Relaxed structures: amorphous Ti80Nb20 oxide

A learned potential made each cell by melting and quenching, and DFT then relaxed it at 0 K.

A cell of the glass, with its volume free (Nb6O65Ti25), relaxed in r2SCAN+rVV10:
96
Lattice="10.2397 0 0 0 10.2397 0 0 0 10.2397" pbc="T T T"
O 2.666 0.248 0.048
Ti 1.625 6.54 0.149
O 5.595 3.754 0.195
O 5.115 8.872 0.227
Ti 4.461 5.265 0.32
O 8.396 9.717 0.643
Ti 4.393 0.428 0.902
Ti 6.995 2.971 0.944
O 0.743 8.184 0.91
O 6.318 1.092 1.115
O 0.182 3.421 1.111
O 8.103 4.722 1.24
O 3.39 6.77 1.211
Ti 7.494 6.642 1.338
O 5.779 6.072 1.418
O 1.227 5.718 1.742
Ti 4.878 7.918 1.827
O 4.032 1.831 2.065
Ti 7.488 10.128 2.101
Ti 9.764 4.798 2.194
O 9.174 6.713 2.224
O 6.759 8.239 2.183
O 3.776 4.49 2.324
O 3.915 9.409 2.376
O 8.474 1.614 2.53
O 1.226 10.013 2.584
Ti 0.088 8.114 2.749
O 6.437 3.304 2.786
Ti 2.734 5.936 3.045
Ti 4.592 3.069 3.175
O 9.052 9.401 3.163
Ti 10.11 0.841 3.317
O 1.906 7.702 3.337
O 4.546 6.835 3.417
O 0.923 2.383 3.519
O 6.35 0.164 3.649
O 8.889 4.068 3.653
O 1.14 5.033 3.938
Nb 2.451 9.485 4.149
Ti 7.779 2.799 4.173
O 3.353 0.854 4.434
O 9.986 7.335 4.563
O 3.481 3.392 4.774
O 8.984 1.441 4.897
O 5.699 2.386 4.891
O 0.812 10.217 4.875
Nb 5.209 0.32 5.026
Nb 1.607 3.301 4.975
O 3.017 6.063 5.01
O 6.839 7.33 4.954
O 4.302 8.846 4.987
Nb 5.083 6.763 5.244
Ti 1.235 6.419 5.572
O 5.505 4.955 5.712
Ti 8.538 7.746 5.737
O 1.985 8.319 5.863
O 8.077 3.499 5.989
O 9.005 9.361 6.238
Ti 9.934 0.724 6.262
O 1.137 2.061 6.29
O 0.935 4.625 6.281
O 6.409 0.181 6.402
Ti 4.859 3.382 6.369
O 4.144 1.434 6.921
O 9.575 6.691 6.857
O 4.553 7.258 7.023
O 3.386 3.944 7.328
O 2.01 6.4 7.409
O 7.265 7.673 7.487
Ti 2.864 8.198 7.48
O 6.235 2.741 7.683
O 9.012 1.333 7.773
Nb 8.2 3.455 7.816
O 1.819 10.006 7.92
Ti 5.731 0.933 7.994
Ti 1.832 4.527 8.012
O 4.446 9.359 8.037
O 7.865 5.157 8.339
O 10.102 3.747 8.359
Ti 2.913 1.182 8.47
Ti 8.88 6.794 8.567
Nb 5.799 8.032 8.619
O 9.711 8.718 8.803
O 6.847 9.932 8.832
O 1.882 2.565 9.02
Ti 8.699 10.149 9.157
O 5.08 6.38 9.261
O 2.352 7.968 9.283
O 4.578 1.37 9.436
O 0.057 6.12 9.5
O 2.661 5.089 9.676
Ti 0.064 2.576 9.814
O 8.245 2.572 9.791
Ti 1.227 9.412 9.836
O 7.525 7.31 9.913
O 0.095 0.721 9.995

A cell of the glass, with its volume free (Nb6O65Ti25), relaxed in r2SCAN+rVV10:
96
Lattice="10.4798 0 0 0 10.4798 0 0 0 10.4798" pbc="T T T"
O 5.926 8.452 0.113
O 5.886 3.272 0.294
O 0.363 7.652 0.274
O 10.08 2.434 0.397
O 8.833 9.579 0.37
O 0.534 0.197 0.525
Ti 4.087 2.74 0.498
Ti 2.574 5.445 0.453
Ti 6.887 4.859 0.599
O 0.777 4.961 0.56
O 2.386 1.879 0.95
Ti 7.765 8.222 1.007
Ti 4.325 8.299 0.982
Ti 9.213 0.93 1.178
O 8.915 4.923 1.401
O 3.433 9.822 1.405
O 3.651 4.392 1.612
O 6.799 6.502 1.616
Ti 10.396 6.382 1.727
O 1.879 6.456 2.046
O 9.089 7.557 2.062
Ti 2.948 0.776 2.331
O 4.527 1.889 2.313
O 8.468 2.327 2.352
O 4.473 7.224 2.41
O 6.822 9.202 2.394
O 6.279 4.279 2.582
O 9.612 0.165 2.881
Ti 6.029 6.17 3.219
Ti 8.786 4.382 3.312
Nb 4.646 3.473 3.495
O 10.124 5.596 3.513
Ti 2.961 6.526 3.53
O 1.861 0.218 3.669
O 2.801 3.068 3.91
O 10.358 3.063 3.926
Ti 8.743 1.576 4.073
O 4.445 5.32 4.073
O 7.69 5.844 4.093
O 2.554 8.108 4.103
Nb 6.442 9.551 4.154
Ti 0.208 9.935 4.35
O 4.6 10.004 4.291
O 7.109 0.813 4.361
O 10.422 8.116 4.454
O 1.84 5.508 4.644
O 5.863 7.511 4.577
O 8.049 3.298 4.814
Nb 1.309 3.531 5.022
O 5.352 2.861 5.074
O 9.714 0.611 5.316
O 7.768 8.826 5.309
Ti 3.129 9.437 5.319
Ti 0.288 6.598 5.367
Ti 7.352 7.051 5.686
O 1.34 9.742 5.978
O 1.357 2.077 6.188
O 0.09 4.621 6.171
Nb 6.779 3.428 6.323
O 9.103 6.708 6.313
O 6.795 5.2 6.426
O 3.483 8.097 6.454
O 3.495 0.246 6.755
O 2.622 4.245 6.925
O 1.234 6.854 6.954
Ti 1.566 0.617 7.248
O 7.772 2.554 7.636
O 6.999 7.493 7.553
Ti 0.926 4.9 7.802
O 5.33 3.396 7.851
O 4.493 6.355 7.938
O 6.05 0.67 7.983
Ti 3.946 4.575 8.102
Nb 2.793 7.595 8.148
Ti 8.832 7.093 8.24
Ti 4.388 0.209 8.413
O 9.631 8.613 8.383
O 0.206 0.679 8.522
O 4.454 8.836 8.686
O 2.603 1.234 8.788
O 9.872 5.571 8.753
O 1.795 9.015 8.799
O 0.633 3.391 8.891
O 2.19 5.82 8.934
Ti 5.878 7.282 9.033
Nb 6.666 2.12 9.247
O 3.321 3.896 9.745
Ti 1.085 1.633 9.834
O 7.951 3.948 9.768
O 5.739 5.654 9.907
O 7.843 7.098 9.85
Ti 0.122 9.155 9.891
O 4.829 1.325 9.957
Ti 9.764 4.114 10.122
O 7.752 1.253 10.372
O 3.386 7.173 10.394

A cell of the glass, with its volume free (Nb6O65Ti25), relaxed in r2SCAN+rVV10:
96
Lattice="10.3499 0 0 0 10.3499 0 0 0 10.3499" pbc="T T T"
O 2.862 3.605 0.094
O 3.225 6.115 0.266
O 1.283 10.153 0.326
O 8.294 4.56 0.537
Nb 9.999 9.43 0.464
Nb 8.436 2.511 0.617
O 9.088 0.788 0.725
O 4.886 1.141 0.721
O 0.884 4.974 0.81
O 0.383 7.652 0.781
O 3.505 8.617 0.818
O 7.873 8.856 0.767
Ti 3.129 0.107 1.039
Ti 1.157 3.113 1.186
Ti 4.209 4.797 1.318
O 5.83 5.694 1.532
O 7.033 2.511 1.793
O 2.164 1.65 1.868
Ti 10.322 6.265 1.853
O 9.864 2.96 2.081
O 4.369 3.196 2.288
O 8.675 6.922 2.393
Ti 2.806 7.685 2.409
Ti 5.708 1.348 2.451
O 6.113 7.984 2.647
Ti 7.721 8.839 2.606
O 9.7 9.436 2.578
O 1.953 9.323 2.704
O 4.141 0.233 2.821
O 6.973 0.137 2.897
O 1.88 3.826 2.912
O 3.79 5.909 2.864
O 1.348 6.642 3.05
Ti 3.103 2.476 3.481
O 9.889 5.098 3.61
Ti 5.376 6.67 3.562
O 6.795 5.452 3.797
O 3.882 8.15 3.816
Nb 0.602 10.153 3.874
Ti 9.59 3.125 4.017
O 9.975 1.336 4.166
Ti 8.355 6.156 4.162
O 5.092 1.978 4.258
O 2.296 0.927 4.418
Ti 1.46 4.929 4.482
O 8.044 8.09 4.5
O 7.922 3.174 4.589
Nb 3.879 9.982 4.803
O 2.976 3.63 5.08
Ti 6.272 2.94 5.34
O 0.434 3.67 5.33
O 5.647 9.747 5.317
O 5.672 7.081 5.45
O 0.325 9.23 5.414
O 1.763 6.241 5.72
Ti 6.929 8.568 5.882
O 5.489 4.385 6.017
O 8.385 5.852 5.998
O 2.907 8.905 6.049
O 3.83 0.915 6.463
O 8.136 9.854 6.583
O 6.622 1.87 6.715
Ti 2.946 2.928 6.857
Ti 1.62 7.656 6.851
Ti 5.893 5.925 6.975
O 10.07 7.547 7.179
O 1.664 1.717 7.298
Ti 9.861 9.525 7.266
O 7.072 7.597 7.501
O 9.362 4.003 7.611
O 9.567 1.143 7.713
Ti 2.927 0.052 7.813
Nb 8.928 5.874 7.846
O 1.281 9.502 7.843
Ti 7.614 1.017 7.908
O 1.854 4.072 7.942
Ti 0.205 2.728 8.069
O 4.301 2.886 8.057
O 4.579 6.215 8.072
O 7.054 5.073 8.273
O 2.265 6.983 8.443
O 3.994 9.026 8.48
O 6.65 10.081 8.771
O 0.154 5.75 8.926
O 9.211 9.187 9.037
O 7.636 2.275 9.29
Ti 1.796 5.323 9.397
Ti 3.998 7.516 9.401
Ti 7.256 8.475 9.387
O 3.14 0.926 9.495
O 8.258 6.748 9.564
Ti 4.252 2.522 9.809
O 0.189 2.728 9.907
O 5.834 7.409 9.961
O 5.395 4.046 10.194
Nb 6.84 5.483 10.261

A cell of the glass, with its volume free (Nb8O70Ti25), relaxed in r2SCAN+rVV10:
103
Lattice="10.7698 0 0 0 10.7698 0 0 0 10.7698" pbc="T T T"
O 2.392 3.491 0.028
O 2.905 7.233 0.173
O 5.374 8.854 0.531
O 0.736 0.554 0.686
O 7.279 6.208 0.906
O 8.045 2.078 1.104
Ti 9.675 5.866 1.143
O 9.35 9.551 1.118
O 10.517 3.125 1.164
O 0.764 5.632 1.329
O 4.556 0.091 1.642
Nb 1.43 3.716 1.617
Ti 0.458 9.802 1.605
Ti 6.554 1.278 1.849
Nb 2.621 6.731 1.928
O 3.229 4.898 2.14
O 1.185 8.103 2.197
Ti 9.07 2.869 2.331
Ti 5.344 9.04 2.343
O 9.107 7.265 2.449
O 7.052 10.383 2.351
O 8.728 4.705 2.452
O 2.083 2.143 2.581
O 4.936 2.263 2.579
O 4.014 7.765 2.606
Ti 8.456 8.984 2.796
Ti 7.368 6.126 2.863
O 6.751 7.962 2.915
O 5.864 5.1 3.039
O 1.993 10.264 2.971
Nb 3.496 0.542 3.217
Ti 4.591 3.91 3.349
O 7.475 2.272 3.432
O 10.283 9.739 3.407
O 0.851 4.119 3.516
O 10.111 1.821 3.572
O 1.956 6.63 3.987
O 4.714 10.07 3.963
Ti 1.226 8.361 4.169
Ti 1.071 2.335 4.259
O 3.259 4.2 4.613
O 8.065 9.493 4.62
O 7.824 6.186 4.666
O 3.127 1.605 4.76
Ti 9.88 0.176 4.904
O 5.417 3.213 5.044
Ti 1.866 5.106 5.135
Ti 7.171 2.341 5.196
O 10.677 7.809 5.164
O 0.727 0.795 5.312
O 2.448 8.969 5.479
O 5.925 0.904 5.567
Ti 6.542 9.925 5.71
O 8.502 1.146 5.755
O 0.891 3.511 5.802
O 7.897 3.779 6.083
Nb 4.325 2.147 6.324
Nb 7.57 5.585 6.417
O 5.25 8.775 6.427
O 9.841 9.927 6.533
O 2.712 5.74 6.614
Ti 9.456 8.075 6.58
O 5.697 5.607 6.675
O 9.682 6.057 6.812
O 7.621 7.707 6.865
O 3.772 0.384 6.964
Nb 3.371 9.352 7.027
O 2.877 2.93 7.301
O 7.294 10.177 7.314
O 10.185 1.8 7.464
Ti 0.798 2.847 7.559
Ti 8.912 0.548 7.748
O 5.534 2.571 7.691
Ti 4.175 5.955 7.727
O 3.472 7.676 8.195
O 1.838 9.556 8.238
O 9.911 7.997 8.329
Ti 6.461 8.429 8.305
O 8.006 5.569 8.408
O 0.205 4.265 8.467
O 7.858 1.703 8.683
Nb 10.005 5.889 8.787
O 5.061 9.666 8.752
O 3.929 4.687 8.926
O 1.607 1.746 9.002
O 1.085 6.565 9.047
O 5.901 6.825 9.055
O 9.977 10.583 9.19
Ti 3.207 2.986 9.278
Ti 6.321 2.245 9.391
Ti 2.019 7.961 9.479
O 7.67 8.885 9.581
Ti 1.107 0.102 9.704
O 4.348 1.697 9.748
Ti 7.049 5.533 10.044
Ti 9.416 8.934 10.054
O 6.36 3.87 10.18
O 9.132 4.895 10.378
O 2.871 10.272 10.359
Nb 4.692 10.423 10.427
O 9.704 7.14 10.541
O 0.703 9.003 10.535
O 6.305 0.844 10.738

A cell of the glass, with its volume free (Nb6O67Ti26), relaxed in r2SCAN+rVV10:
99
Lattice="10.5081 0 0 0 10.5081 0 0 0 10.5081" pbc="T T T"
Ti 6.049 3.132 0.099
O 1.204 10.141 0.281
O 4.377 10.093 0.315
O 7.594 2.285 0.602
O 9.731 4.345 0.584
O 1.767 3.479 0.694
O 3.089 7.785 0.72
O 8.992 10.315 0.992
O 8.399 6.682 1.126
Ti 9.118 8.364 1.437
O 5.841 6.514 1.469
O 6.34 0.344 1.75
Ti 3.235 3.295 1.738
Ti 8.028 1.155 1.921
O 3.218 1.394 1.913
O 5.269 3.244 1.892
Nb 4.067 7.003 2.105
Ti 4.644 0.131 2.246
O 7.593 4.575 2.237
O 3.404 5.251 2.335
O 9.575 2.345 2.381
O 0.148 8.241 2.36
Nb 9.571 4.309 2.476
O 0.796 4.959 2.786
O 7.787 8.349 2.823
O 4.57 8.872 2.823
Ti 7.304 6.469 3.041
Ti 6.396 3.523 3.356
O 2.159 9.919 3.382
O 2.559 3.168 3.509
O 9.121 6.031 3.538
O 8.714 0.134 3.602
O 7.402 2.12 3.587
O 2.74 7.28 3.644
Ti 2.394 1.302 3.837
O 5.356 6.79 3.871
Ti 1.195 8.5 3.883
O 4.513 0.902 4.018
Ti 2.049 5.404 4.064
O 0.621 1.302 4.278
Ti 9.445 1.745 4.301
O 6.9 5.061 4.396
O 9.581 3.657 4.465
Ti 8.004 9.225 4.599
O 5.217 3.424 4.839
Ti 4.815 8.45 4.772
O 9.896 8.559 4.797
O 0.839 6.575 4.862
O 6.2 9.486 4.888
O 7.754 7.375 5.121
Ti 9.426 6.642 5.285
O 3.52 5.22 5.355
Ti 5.451 5.376 5.471
O 2.756 1.284 5.707
Ti 4.792 1.78 5.689
O 1.398 9.505 5.889
O 1.258 4.258 5.974
O 6.511 1.345 6.172
O 3.797 9.061 6.222
O 9.377 1.957 6.28
O 5.246 7.175 6.265
O 8.535 10.024 6.303
Ti 10.037 3.752 6.355
O 8.892 5.233 6.424
Ti 10.252 9.293 6.614
Ti 2.734 10.385 7.037
O 4.148 3.252 7.136
Ti 2.763 4.571 7.053
O 6.271 4.986 7.054
O 10.104 7.552 7.211
O 4.382 0.819 7.341
Ti 7.893 1.197 7.283
O 3.144 6.185 7.777
Nb 4.378 7.671 7.893
O 7.599 2.836 8.071
Ti 7.665 4.619 8.106
O 0.155 10.278 8.105
O 9.883 3.932 8.208
O 5.575 9.307 8.41
O 2.127 3.507 8.523
O 2.851 8.816 8.544
Nb 3.784 2.189 8.744
O 2.54 0.807 8.866
O 8.246 6.356 8.948
O 7.994 0.236 8.953
Ti 9.958 6.991 8.972
O 5.355 6.896 9.236
O 5.572 1.582 9.513
O 0.734 5.831 9.487
Ti 6.297 10.139 9.731
Nb 0.546 3.918 9.813
O 6.701 4.657 9.83
Nb 10.118 0.167 9.894
O 10.378 1.944 9.884
O 9.847 8.41 10.055
O 4.124 3.354 10.274
Ti 2.787 9.416 10.292
Ti 6.899 6.751 10.364
O 7.017 8.573 10.491
